Relaxed surfaces of ZrGe2 (Cmcm)

Miller indices refer to the conventional cell with roughly a = 3.8 Å, b = 15.1 Å, c = 3.8 Å. A slab's termination, or an adsorbate's site, needn't be the most stable one. Unless it was free, the lattice is the bulk crystal's, which may come from another functional.

A (021) slab (12 Ge and 6 Zr atoms), relaxed in RPBE:
18
Lattice="3.8642 0 0 1.9321 8.5434 0 0 0 24.3873" pbc="T T F"
Ge 3.865 5.957 7.56
Ge 3.863 2.045 7.788
Zr 1.932 7.796 8.68
Zr 1.932 4.194 8.909
Ge 1.931 1.31 9.435
Ge 3.864 6.251 10.054
Ge 3.864 3.788 10.886
Ge 3.865 0.376 11.344
Zr 1.932 6.102 12.064
Zr 1.932 2.363 12.323
Ge 3.864 8.089 13.043
Ge 3.864 4.677 13.501
Ge 3.864 2.214 14.333
Ge 1.933 7.155 14.952
Zr 1.932 4.271 15.478
Zr 1.932 0.669 15.707
Ge 3.865 6.42 16.599
Ge 3.864 2.508 16.827

A (021) slab with H added as an adsorbate (24 Ge, 1 H and 12 Zr atoms), relaxed in RPBE with the first 24 atoms held:
37
Lattice="7.7283 0 0 1.9321 8.5434 0 0 0 24.3873" pbc="T T F"
Ge 3.865 5.957 6.31
Ge 7.729 5.957 6.31
Ge 3.863 2.045 6.538
Ge 7.728 2.045 6.538
Zr 1.932 7.796 7.43
Zr 5.796 7.796 7.43
Zr 1.932 4.194 7.659
Zr 5.796 4.194 7.659
Ge 1.931 1.31 8.185
Ge 5.795 1.31 8.185
Ge 3.864 6.251 8.804
Ge 7.728 6.251 8.804
Ge 3.864 3.788 9.636
Ge 7.728 3.788 9.636
Ge 3.865 0.376 10.094
Ge 7.729 0.376 10.094
Zr 1.932 6.102 10.814
Zr 5.796 6.102 10.814
Zr 1.932 2.363 11.073
Zr 5.796 2.363 11.073
Ge 3.864 8.089 11.793
Ge 7.728 8.089 11.793
Ge 3.864 4.677 12.251
Ge 7.728 4.677 12.251
Ge 3.864 2.22 13.084
Ge 7.726 2.209 13.083
Ge 1.907 7.174 13.658
Ge 5.815 7.178 13.661
Zr 1.912 4.282 14.25
Zr 5.81 4.281 14.247
Zr 1.929 0.679 14.43
Zr 5.801 0.679 14.442
Ge 3.865 6.27 15.19
Ge 7.732 6.419 15.339
Ge 3.861 2.49 15.587
Ge 7.734 2.518 15.586
H 3.86 7.643 16.102

A (021) slab with H added as an adsorbate (24 Ge, 1 H and 12 Zr atoms), relaxed in RPBE with the first 24 atoms held:
37
Lattice="7.7283 0 0 1.9321 8.5434 0 0 0 24.3873" pbc="T T F"
Ge 3.865 5.957 6.31
Ge 7.729 5.957 6.31
Ge 3.863 2.045 6.538
Ge 7.728 2.045 6.538
Zr 1.932 7.796 7.43
Zr 5.796 7.796 7.43
Zr 1.932 4.194 7.659
Zr 5.796 4.194 7.659
Ge 1.931 1.31 8.185
Ge 5.795 1.31 8.185
Ge 3.864 6.251 8.804
Ge 7.728 6.251 8.804
Ge 3.864 3.788 9.636
Ge 7.728 3.788 9.636
Ge 3.865 0.376 10.094
Ge 7.729 0.376 10.094
Zr 1.932 6.102 10.814
Zr 5.796 6.102 10.814
Zr 1.932 2.363 11.073
Zr 5.796 2.363 11.073
Ge 3.864 8.089 11.793
Ge 7.728 8.089 11.793
Ge 3.864 4.677 12.251
Ge 7.728 4.677 12.251
Ge 3.863 2.2 13.088
Ge 7.729 2.243 13.124
Ge 1.929 7.145 13.673
Ge 5.796 7.155 13.72
Zr 1.977 4.283 14.229
Zr 5.746 4.289 14.231
Zr 1.91 0.67 14.427
Zr 5.822 0.666 14.419
Ge 3.851 6.438 15.342
Ge 7.746 6.43 15.353
H 7.723 1.014 15.65
Ge 3.866 2.484 15.587
Ge 7.728 2.794 15.691

A (021) slab with N added as an adsorbate (24 Ge, 1 N and 12 Zr atoms), relaxed in RPBE with the first 24 atoms held:
37
Lattice="7.7283 0 0 1.9321 8.5434 0 0 0 24.3873" pbc="T T F"
Ge 3.865 5.957 6.31
Ge 7.729 5.957 6.31
Ge 3.863 2.045 6.538
Ge 7.728 2.045 6.538
Zr 1.932 7.796 7.43
Zr 5.796 7.796 7.43
Zr 1.932 4.194 7.659
Zr 5.796 4.194 7.659
Ge 1.931 1.31 8.185
Ge 5.795 1.31 8.185
Ge 3.864 6.251 8.804
Ge 7.728 6.251 8.804
Ge 3.864 3.788 9.636
Ge 7.728 3.788 9.636
Ge 3.865 0.376 10.094
Ge 7.729 0.376 10.094
Zr 1.932 6.102 10.814
Zr 5.796 6.102 10.814
Zr 1.932 2.363 11.073
Zr 5.796 2.363 11.073
Ge 3.864 8.089 11.793
Ge 7.728 8.089 11.793
Ge 3.864 4.677 12.251
Ge 7.728 4.677 12.251
Ge 7.726 2.151 13.132
Ge 3.866 2.279 13.127
Ge 5.789 7.089 13.586
Ge 1.939 7.152 13.742
Zr 1.888 4.272 14.184
Zr 5.842 4.257 14.186
Zr 2.158 0.664 14.646
Zr 5.562 0.645 14.659
Ge 3.891 6.349 15.301
Ge 7.707 6.341 15.286
Ge 7.723 2.461 15.613
N 3.855 0.873 15.841
Ge 3.858 2.83 15.802

A (021) slab with N added as an adsorbate (24 Ge, 1 N and 12 Zr atoms), relaxed in RPBE with the first 24 atoms held:
37
Lattice="7.7283 0 0 1.9321 8.5434 0 0 0 24.3873" pbc="T T F"
Ge 3.865 5.957 6.31
Ge 7.729 5.957 6.31
Ge 3.863 2.045 6.538
Ge 7.728 2.045 6.538
Zr 1.932 7.796 7.43
Zr 5.796 7.796 7.43
Zr 1.932 4.194 7.659
Zr 5.796 4.194 7.659
Ge 1.931 1.31 8.185
Ge 5.795 1.31 8.185
Ge 3.864 6.251 8.804
Ge 7.728 6.251 8.804
Ge 3.864 3.788 9.636
Ge 7.728 3.788 9.636
Ge 3.865 0.376 10.094
Ge 7.729 0.376 10.094
Zr 1.932 6.102 10.814
Zr 5.796 6.102 10.814
Zr 1.932 2.363 11.073
Zr 5.796 2.363 11.073
Ge 3.864 8.089 11.793
Ge 7.728 8.089 11.793
Ge 3.864 4.677 12.251
Ge 7.728 4.677 12.251
Ge 3.913 2.209 13.099
Ge 7.677 2.221 13.099
Ge 1.937 7.154 13.686
Ge 5.779 7.163 13.69
Zr 5.791 4.355 14.238
Zr 1.936 4.232 14.261
Zr 5.809 0.627 14.433
Zr 1.915 0.71 14.454
Ge 3.87 6.424 15.344
Ge 7.713 6.421 15.324
N 1.928 2.596 15.623
Ge 3.945 2.47 15.756
Ge 7.641 2.476 15.764

A (021) slab (24 Ge and 12 Zr atoms), relaxed in RPBE with the first 24 atoms held:
36
Lattice="7.7283 0 0 1.9321 8.5434 0 0 0 24.3873" pbc="T T F"
Ge 3.865 5.957 6.31
Ge 7.729 5.957 6.31
Ge 3.863 2.045 6.538
Ge 7.728 2.045 6.538
Zr 1.932 7.796 7.43
Zr 5.796 7.796 7.43
Zr 1.932 4.194 7.659
Zr 5.796 4.194 7.659
Ge 1.931 1.31 8.185
Ge 5.795 1.31 8.185
Ge 3.864 6.251 8.804
Ge 7.728 6.251 8.804
Ge 3.864 3.788 9.636
Ge 7.728 3.788 9.636
Ge 3.865 0.376 10.094
Ge 7.729 0.376 10.094
Zr 1.932 6.102 10.814
Zr 5.796 6.102 10.814
Zr 1.932 2.363 11.073
Zr 5.796 2.363 11.073
Ge 3.864 8.089 11.793
Ge 7.728 8.089 11.793
Ge 3.864 4.677 12.251
Ge 7.728 4.677 12.251
Ge 3.862 2.217 13.085
Ge 7.727 2.217 13.085
Ge 1.93 7.154 13.702
Ge 5.794 7.155 13.701
Zr 1.93 4.274 14.225
Zr 5.794 4.274 14.225
Zr 1.93 0.674 14.456
Zr 5.794 0.674 14.456
Ge 3.866 6.427 15.352
Ge 7.728 6.426 15.352
Ge 3.866 2.513 15.579
Ge 7.73 2.513 15.579
